Relaxed structures: I4/mmm Bi2O2Te(103) on R-3 Ba2BiSbO6(11-20)

3 cells of Bi2O2Te(103) on 2 of Ba2BiSbO6(11-20), with [33-1] along [1-102]; the film is strained by +0.9% and −2.1% in the plane and +0.7% along its normal. The learned potential PET-MAD placed the film on the substrate, for up to three pairs of terminations. DFT then relaxed up to 6 Å on each side of the interface, with the rest of the substrate held and the rest of the film rigid, and the same atoms of each slab alone.

The interface (24 Ba, 60 Bi, 120 O, 12 Sb and 24 Te atoms), relaxed in r2SCAN+rVV10:
240
Lattice="5.911 8.5416 0 -6.1179 8.5416 0 0 0 53.76" pbc="T T F"
O 0.68 4.296 6.595
O -1.778 8.514 6.634
O 4.237 8.514 6.634
O 0.577 12.838 6.595
Bi 2.514 4.289 7.47
Bi 2.411 12.831 7.47
Ba -0.358 2.16 7.567
Ba -0.404 6.386 7.644
Ba -0.462 10.702 7.567
Ba -0.508 14.927 7.644
O -3.376 10.548 7.776
O 2.639 10.548 7.776
O -3.373 6.573 7.927
O 2.642 6.573 7.927
Sb -3.221 8.562 7.863
Sb 2.794 8.563 7.863
O -5.09 8.59 8.443
O 0.924 8.59 8.443
O -1.319 4.133 9.173
O -1.423 12.674 9.173
O 1.593 4.222 9.451
O -2.208 8.625 9.531
O 3.806 8.625 9.531
O 1.489 12.764 9.451
O -0.076 6.296 10.454
O -0.18 14.838 10.454
Sb -0.062 4.305 10.652
Ba -3.122 6.33 10.706
Ba 2.892 6.33 10.706
Bi -0.146 8.545 10.698
Bi 5.869 8.545 10.698
Ba -3.143 10.845 10.684
Ba 2.872 10.845 10.684
Sb -0.165 12.847 10.652
O 0.01 2.326 10.914
O -0.093 10.867 10.914
O -1.599 4.459 11.93
O -1.702 13 11.93
O 1.205 4.488 12.218
O -4.368 8.325 12.175
O 1.647 8.325 12.175
O 1.102 13.03 12.218
O -1.563 8.354 12.463
O 4.451 8.354 12.463
O -3.114 10.519 13.425
O 2.9 10.519 13.425
Ba -0.035 2.129 13.713
Bi -3.059 4.271 13.713
Bi 2.956 4.271 13.713
Ba -0.068 6.413 13.713
Sb -3.111 8.542 13.713
Sb 2.904 8.542 13.713
Ba -0.138 10.67 13.713
Ba -0.172 14.954 13.713
O -3.107 6.564 14.001
O 2.907 6.564 14.001
O -4.658 8.73 14.963
O 1.357 8.73 14.963
O -1.309 4.054 15.208
O -1.412 12.595 15.208
O -1.854 8.759 15.251
O 4.161 8.759 15.251
O 1.496 4.083 15.496
O 1.392 12.624 15.496
O -0.055 6.248 16.458
O -0.159 14.79 16.458
Bi 0 0 16.746
Sb -0.052 4.271 16.746
Ba -3.094 6.4 16.746
Ba 2.92 6.4 16.746
Bi -0.103 8.542 16.746
Ba -3.127 10.684 16.746
Ba 2.887 10.684 16.746
Sb -0.155 12.812 16.746
O -0.048 2.294 17.034
O -0.152 10.835 17.034
O -1.599 4.459 17.996
O -1.702 13 17.996
O -4.368 8.325 18.241
O 1.647 8.325 18.241
O 1.205 4.488 18.284
O 1.102 13.03 18.284
O -1.563 8.354 18.529
O 4.451 8.354 18.529
O -3.165 10.48 19.564
O 2.842 10.47 19.582
Bi -3.002 4.281 19.748
Bi -3.114 12.833 19.725
Ba -0.003 1.928 19.773
Ba -0.046 6.481 19.767
Sb -3.084 8.497 19.803
Sb 2.915 8.493 19.811
Ba -0.077 10.513 19.75
Ba -0.136 15.05 19.773
O 2.929 6.499 19.949
O -3.06 6.506 19.977
O -0.991 4.133 20.919
O -1.083 12.72 20.928
O 1.302 8.55 21.075
O -4.665 8.568 21.086
O -1.757 8.672 21.224
O 4.191 8.623 21.296
O 1.921 4.366 22.043
O 1.869 12.826 21.978
O 0.024 14.814 22.445
O 0.34 2.243 22.493
O -0.004 6.207 22.506
Sb 0.008 12.853 22.538
Sb 0.056 4.222 22.557
O 0.196 10.864 22.581
Ba -2.755 10.755 22.694
Ba 3.134 10.573 22.812
Ba -2.727 6.344 22.919
Ba 3.226 6.511 22.853
Bi 0.055 8.57 22.93
Bi -5.557 8.618 23.094
O -3.577 8.59 23.823
O -1.428 12.836 23.81
O -1.323 4.059 23.857
O 1.866 8.548 23.962
O -1.495 10.149 25.045
O 1.008 1.578 25.478
O 3.393 10.099 25.538
Bi -3.118 9.121 26.023
Te 0.969 14.732 26.029
Bi -1.015 12.095 26.059
Bi -2.744 3.904 26.238
Bi 1.638 9.023 26.177
Bi 1.103 3.812 26.278
Te -0.882 6.466 26.277
Te 3.185 6.34 26.352
Bi 5.216 9.274 26.631
O 1.091 11.307 26.869
O -3.096 11.372 26.997
O -0.777 2.886 27.127
O -2.835 4.166 28.425
O 1.126 4.197 28.455
O -0.984 12.656 28.489
Bi -2.907 6.446 29.028
Bi 1.15 6.433 29.038
Te -4.941 9.079 29.149
Te -0.951 9.121 29.146
Te 3.085 9.132 29.095
Bi 1.002 11.748 29.138
Bi -0.968 14.842 29.053
Bi -2.942 11.763 29.248
Bi -0.868 3.354 29.406
O 3.135 5.52 29.901
O -0.891 5.553 29.892
O 1.033 14.032 29.879
O -2.887 6.831 31.334
O 1.123 6.831 31.334
O -0.986 15.373 31.334
Bi -2.907 9.069 31.949
Bi 1.103 9.069 31.949
Bi 5.113 9.069 31.949
Te 1.163 3.23 32.065
Te -0.946 11.771 32.065
Te 3.064 11.771 32.065
Bi -0.887 5.973 32.172
Bi 3.123 5.973 32.172
Bi 1.015 14.515 32.172
O -4.915 8.19 32.793
O -0.906 8.19 32.793
O 3.104 8.19 32.793
O -2.919 9.503 34.252
O 1.09 9.503 34.252
O 5.1 9.503 34.252
Bi -0.831 3.2 34.867
Bi -2.939 11.741 34.867
Bi 1.071 11.741 34.867
Te -2.879 5.902 34.983
Te 1.13 5.902 34.983
Te -0.978 14.444 34.983
Bi -4.929 8.646 35.09
Bi -0.919 8.646 35.09
Bi 3.091 8.646 35.09
O 1.17 2.321 35.712
O -0.938 10.863 35.712
O 3.072 10.863 35.712
O -0.843 3.634 37.171
O -2.952 12.176 37.171
O 1.058 12.176 37.171
Bi -0.863 5.872 37.785
Bi 3.147 5.872 37.785
Bi 1.038 14.414 37.785
Te -2.912 8.574 37.901
Te 1.098 8.574 37.901
Te 5.108 8.574 37.901
Bi 1.157 2.777 38.008
Bi -0.952 11.318 38.008
Bi 3.058 11.318 38.008
O -2.872 4.993 38.63
O 1.138 4.993 38.63
O -0.97 13.535 38.63
O -0.876 6.306 40.089
O 3.134 6.306 40.089
O 1.026 14.848 40.089
Bi -4.905 8.544 40.703
Bi -0.895 8.544 40.703
Bi 3.114 8.544 40.703
Te -0.836 2.705 40.819
Te -2.944 11.247 40.819
Te 1.066 11.247 40.819
Bi -2.885 5.449 40.927
Bi 1.124 5.449 40.927
Bi -0.984 13.99 40.927
O -2.904 7.666 41.548
O 1.106 7.666 41.548
O 5.115 7.666 41.548
O -4.908 9.026 42.978
O -0.898 9.026 42.978
O 3.111 9.026 42.978
Bi 1.209 2.667 43.513
Bi -0.899 11.208 43.513
Bi 3.11 11.208 43.513
Te -0.919 5.408 43.73
Te 3.09 5.408 43.73
Te 0.982 13.949 43.73
Bi -2.917 8.13 43.944
Bi 1.093 8.13 43.944
Bi 5.102 8.13 43.944
O -0.801 1.859 44.42
O -2.909 10.401 44.42
O 1.101 10.401 44.42
O 1.222 3.073 45.84
O -0.886 11.615 45.84
O 3.124 11.615 45.84
Bi -2.612 5.264 46.397
Bi 1.398 5.264 46.397
Bi -0.71 13.806 46.397
Te -4.89 8.125 46.542
Te -0.88 8.125 46.542
Te 3.13 8.125 46.542
Bi -0.765 2.233 46.629
Bi -2.874 10.774 46.629
Bi 1.136 10.774 46.629
O -0.784 4.389 47.181
O -2.893 12.931 47.181
O 1.117 12.931 47.181

The strained slab of I4/mmm Bi2O2Te(103) alone (48 Bi, 48 O and 24 Te atoms), relaxed in r2SCAN+rVV10:
120
Lattice="5.911 8.5416 0 -6.1179 8.5416 0 0 0 34.56" pbc="T T F"
O 1.114 1.657 6.498
O -0.993 10.198 6.497
O 3.016 10.199 6.497
Bi 1.089 3.829 7.086
Bi -1.019 12.369 7.086
Bi 2.991 12.37 7.086
Te -0.886 6.422 7.172
Te 3.124 6.422 7.172
Te 1.015 14.964 7.172
Bi -3.222 9.326 7.301
Bi 0.788 9.325 7.301
Bi 4.798 9.327 7.301
O -0.885 2.954 7.892
O -2.994 11.495 7.892
O 1.016 11.495 7.891
O -2.869 4.18 9.286
O 1.14 4.18 9.286
O -0.968 12.722 9.287
Bi -2.863 6.454 9.782
Bi 1.148 6.454 9.783
Bi -0.961 14.996 9.782
Te -4.835 9.164 9.965
Te -0.825 9.163 9.965
Te 3.184 9.164 9.966
Bi -0.877 3.377 10.193
Bi -2.985 11.918 10.192
Bi 1.024 11.918 10.192
O -0.873 5.553 10.741
O 3.137 5.553 10.741
O 1.028 14.094 10.741
O -2.875 6.906 12.176
O 1.135 6.906 12.176
O -0.974 15.447 12.176
Bi -2.895 9.144 12.79
Bi 1.115 9.144 12.79
Bi 5.125 9.144 12.79
Te 1.175 3.305 12.906
Te -0.933 11.846 12.906
Te 3.076 11.846 12.906
Bi -0.875 6.048 13.014
Bi 3.135 6.048 13.014
Bi 1.027 14.59 13.014
O -4.903 8.265 13.635
O -0.894 8.265 13.635
O 3.116 8.265 13.635
O -2.907 9.578 15.094
O 1.102 9.578 15.094
O 5.112 9.578 15.094
Bi -0.819 3.275 15.708
Bi -2.927 11.816 15.708
Bi 1.083 11.816 15.708
Te -2.867 5.977 15.824
Te 1.142 5.977 15.824
Te -0.966 14.519 15.824
Bi -4.917 8.721 15.932
Bi -0.907 8.721 15.932
Bi 3.103 8.721 15.932
O 1.182 2.396 16.553
O -0.926 10.938 16.553
O 3.084 10.938 16.553
O -0.832 3.709 18.012
O -2.94 12.251 18.012
O 1.07 12.251 18.012
Bi -0.851 5.947 18.626
Bi 3.159 5.947 18.626
Bi 1.05 14.489 18.626
Te -2.9 8.649 18.742
Te 1.11 8.649 18.742
Te 5.12 8.649 18.742
Bi 1.169 2.852 18.85
Bi -0.94 11.393 18.85
Bi 3.07 11.393 18.85
O -2.86 5.068 19.471
O 1.15 5.068 19.471
O -0.958 13.61 19.471
O -0.864 6.381 20.93
O 3.146 6.381 20.93
O 1.038 14.923 20.93
Bi -4.893 8.619 21.544
Bi -0.883 8.619 21.544
Bi 3.126 8.619 21.544
Te -0.824 2.78 21.66
Te -2.932 11.322 21.66
Te 1.078 11.322 21.66
Bi -2.873 5.524 21.768
Bi 1.136 5.524 21.768
Bi -0.972 14.065 21.768
O -2.892 7.741 22.389
O 1.118 7.741 22.389
O 5.127 7.741 22.389
O -4.896 9.101 23.82
O -0.886 9.101 23.82
O 3.123 9.101 23.82
Bi 1.221 2.742 24.354
Bi -0.887 11.283 24.354
Bi 3.122 11.283 24.354
Te -0.907 5.483 24.571
Te 3.102 5.483 24.571
Te 0.994 14.024 24.571
Bi -2.905 8.205 24.785
Bi 1.105 8.205 24.785
Bi 5.114 8.205 24.785
O -0.789 1.934 25.262
O -2.897 10.476 25.262
O 1.113 10.476 25.262
O 1.234 3.148 26.682
O -0.874 11.69 26.682
O 3.136 11.69 26.682
Bi -2.6 5.34 27.238
Bi 1.41 5.34 27.238
Bi -0.699 13.881 27.238
Te -4.878 8.2 27.383
Te -0.868 8.2 27.383
Te 3.142 8.2 27.383
Bi -0.753 2.308 27.471
Bi -2.862 10.849 27.471
Bi 1.148 10.849 27.471
O -0.772 4.465 28.022
O -2.88 13.006 28.022
O 1.129 13.006 28.022

The interface (24 Ba, 60 Bi, 120 O, 12 Sb and 24 Te atoms), relaxed in r2SCAN+rVV10:
240
Lattice="5.911 8.5416 0 -6.1179 8.5416 0 0 0 53.76" pbc="T T F"
O -0.72 4.296 6.543
O -0.823 12.838 6.543
O -4.45 8.547 6.611
O 1.564 8.547 6.611
Bi -2.563 4.273 7.395
Bi -2.666 12.815 7.395
Ba 0.333 2.189 7.607
Ba 0.265 6.415 7.648
Ba 0.23 10.73 7.607
Ba 0.162 14.957 7.648
Sb -2.987 8.572 7.821
Sb 3.028 8.572 7.821
O -2.845 10.561 7.758
O 3.169 10.561 7.758
O -2.821 6.58 7.863
O 3.193 6.581 7.863
O -1.129 8.6 8.437
O 4.886 8.6 8.437
O -1.582 4.21 9.31
O 1.356 4.189 9.346
O 1.252 12.731 9.346
O -1.686 12.751 9.31
O -4.018 8.623 9.475
O 1.997 8.623 9.475
O -0.06 6.307 10.478
O -0.163 14.849 10.478
Sb -0.066 4.313 10.677
Ba -3.079 6.304 10.658
Ba 2.936 6.304 10.658
Bi -6.03 8.542 10.719
Bi -0.016 8.542 10.719
Ba -3.119 10.857 10.672
Ba 2.895 10.857 10.672
Sb -0.169 12.855 10.677
O -0.073 2.329 10.91
O -0.177 10.871 10.91
O -1.599 4.459 11.954
O -1.702 13 11.954
O 1.205 4.488 12.241
O -4.368 8.325 12.199
O 1.647 8.325 12.199
O 1.102 13.03 12.241
O -1.563 8.354 12.487
O 4.451 8.354 12.487
O -3.114 10.519 13.449
O 2.9 10.519 13.449
Ba -0.035 2.129 13.737
Bi -3.059 4.271 13.737
Bi 2.956 4.271 13.737
Ba -0.068 6.413 13.737
Sb -3.111 8.542 13.737
Sb 2.904 8.542 13.737
Ba -0.138 10.67 13.737
Ba -0.172 14.954 13.737
O -3.107 6.564 14.024
O 2.907 6.564 14.024
O -4.658 8.73 14.987
O 1.357 8.73 14.987
O -1.309 4.054 15.232
O -1.412 12.595 15.232
O -1.854 8.759 15.274
O 4.161 8.759 15.274
O 1.496 4.083 15.52
O 1.392 12.624 15.52
O -0.055 6.248 16.482
O -0.159 14.79 16.482
Bi 0 0 16.77
Sb -0.052 4.271 16.77
Ba -3.094 6.4 16.77
Ba 2.92 6.4 16.77
Bi -0.103 8.542 16.77
Ba -3.127 10.684 16.77
Ba 2.887 10.684 16.77
Sb -0.155 12.812 16.77
O -0.048 2.294 17.058
O -0.152 10.835 17.058
O -1.599 4.459 18.02
O -1.702 13 18.02
O 1.205 4.488 18.307
O -4.368 8.325 18.265
O 1.647 8.325 18.265
O 1.102 13.03 18.307
O -1.563 8.354 18.553
O 4.451 8.354 18.553
O -3.09 10.486 19.605
O 2.934 10.473 19.618
Ba -0.096 1.979 19.794
Bi 2.853 4.298 19.75
Sb -3.115 8.498 19.826
Sb 2.923 8.491 19.828
Ba -0.149 10.448 19.836
Bi 2.742 12.828 19.778
Ba -0.19 15.035 19.842
Ba -0.092 6.537 19.874
O -3.152 6.503 20.012
O 2.9 6.495 19.98
O 0.907 4.168 21.041
O 0.794 12.662 21.037
O -4.621 8.649 21.067
O 1.494 8.599 21.165
O -1.695 8.571 21.273
O 4.372 8.553 21.273
O -2.081 4.259 22.033
O -2.147 12.915 22.17
O -0.245 6.254 22.523
O -0.395 2.314 22.643
Sb -0.226 4.305 22.62
O -0.568 10.783 22.558
O -0.211 14.748 22.583
Ba -3.574 10.752 22.706
Sb -0.278 12.765 22.653
Ba 2.613 10.535 22.837
Ba -3.431 6.319 22.943
Ba 2.603 6.514 22.894
Bi 5.728 8.582 23.011
Bi -0.769 8.693 23.259
O 1.215 4.27 23.892
O -2.777 8.61 23.905
O 1.111 12.569 23.941
O 3.94 8.549 24.064
O -4.858 10.125 25.118
O -1.157 10.051 25.497
O 2.35 10.074 25.591
Te -1.227 6.186 26.049
Bi 0.81 3.562 26.111
Bi -3.229 9.108 26.092
Bi 4.128 9.056 26.261
Bi -1.31 12.334 26.333
Bi 2.514 12.429 26.283
Te 0.614 14.978 26.337
Te 2.693 6.282 26.416
Bi 0.52 9.239 26.691
O -1.315 2.772 26.929
O -3.219 11.335 27.039
O 0.569 11.396 27.185
O -1.333 12.722 28.505
O 2.617 12.694 28.481
O 0.766 4.099 28.555
Bi 0.744 6.287 29.107
Bi -3.254 6.427 29.086
Bi -1.39 14.964 29.085
Bi -1.24 3.211 29.201
Te -5.297 9.106 29.196
Te -1.303 9.071 29.212
Te 2.693 9.099 29.167
Bi -3.405 11.744 29.305
Bi 0.637 11.876 29.461
O -1.282 5.475 29.929
O 2.735 5.503 29.959
O 0.644 14.077 29.951
O -3.277 6.815 31.39
O 0.733 6.815 31.39
O -1.375 15.356 31.39
Bi -3.296 9.053 32.004
Bi 0.713 9.053 32.004
Bi 4.723 9.053 32.004
Te 0.773 3.213 32.12
Te -1.335 11.755 32.12
Te 2.674 11.755 32.12
Bi -1.277 5.957 32.228
Bi 2.733 5.957 32.228
Bi 0.625 14.499 32.228
O -5.305 8.174 32.849
O -1.295 8.174 32.849
O 2.714 8.174 32.849
O -3.309 9.487 34.308
O 0.701 9.487 34.308
O 4.71 9.487 34.308
Bi -1.22 3.183 34.922
Bi -3.329 11.725 34.922
Bi 0.681 11.725 34.922
Te -3.269 5.886 35.038
Te 0.741 5.886 35.038
Te -1.368 14.427 35.038
Bi -5.319 8.629 35.146
Bi -1.309 8.629 35.146
Bi 2.701 8.629 35.146
O 0.781 2.305 35.767
O -1.328 10.846 35.767
O 2.682 10.846 35.767
O -1.233 3.618 37.226
O -3.341 12.159 37.226
O 0.668 12.159 37.226
Bi -1.253 5.856 37.84
Bi 2.757 5.856 37.84
Bi 0.649 14.397 37.84
Te -3.301 8.558 37.956
Te 0.708 8.558 37.956
Te 4.718 8.558 37.956
Bi 0.767 2.76 38.064
Bi -1.341 11.302 38.064
Bi 2.668 11.302 38.064
O -3.261 4.977 38.685
O 0.748 4.977 38.685
O -1.36 13.519 38.685
O -1.266 6.29 40.144
O 2.744 6.29 40.144
O 0.636 14.832 40.144
Bi -5.295 8.528 40.759
Bi -1.285 8.528 40.759
Bi 2.724 8.528 40.759
Te -1.226 2.689 40.874
Te -3.334 11.23 40.874
Te 0.676 11.23 40.874
Bi -3.275 5.433 40.982
Bi 0.735 5.433 40.982
Bi -1.374 13.974 40.982
O -3.294 7.649 41.603
O 0.716 7.649 41.603
O 4.725 7.649 41.603
O -5.298 9.01 43.034
O -1.288 9.01 43.034
O 2.722 9.01 43.034
Bi 0.819 2.65 43.569
Bi -1.289 11.192 43.569
Bi 2.72 11.192 43.569
Te -1.309 5.391 43.785
Te 2.701 5.391 43.785
Te 0.592 13.933 43.785
Bi -3.307 8.113 43.999
Bi 0.703 8.113 43.999
Bi 4.712 8.113 43.999
O -1.19 1.843 44.476
O -3.299 10.385 44.476
O 0.711 10.385 44.476
O 0.833 3.057 45.896
O -1.276 11.598 45.896
O 2.734 11.598 45.896
Bi -3.002 5.248 46.452
Bi 1.008 5.248 46.452
Bi -1.1 13.79 46.452
Te -5.279 8.108 46.597
Te -1.27 8.108 46.597
Te 2.74 8.109 46.597
Bi -1.155 2.216 46.685
Bi -3.263 10.758 46.685
Bi 0.746 10.758 46.685
O -1.174 4.373 47.236
O 2.836 4.373 47.236
O 0.727 12.915 47.236
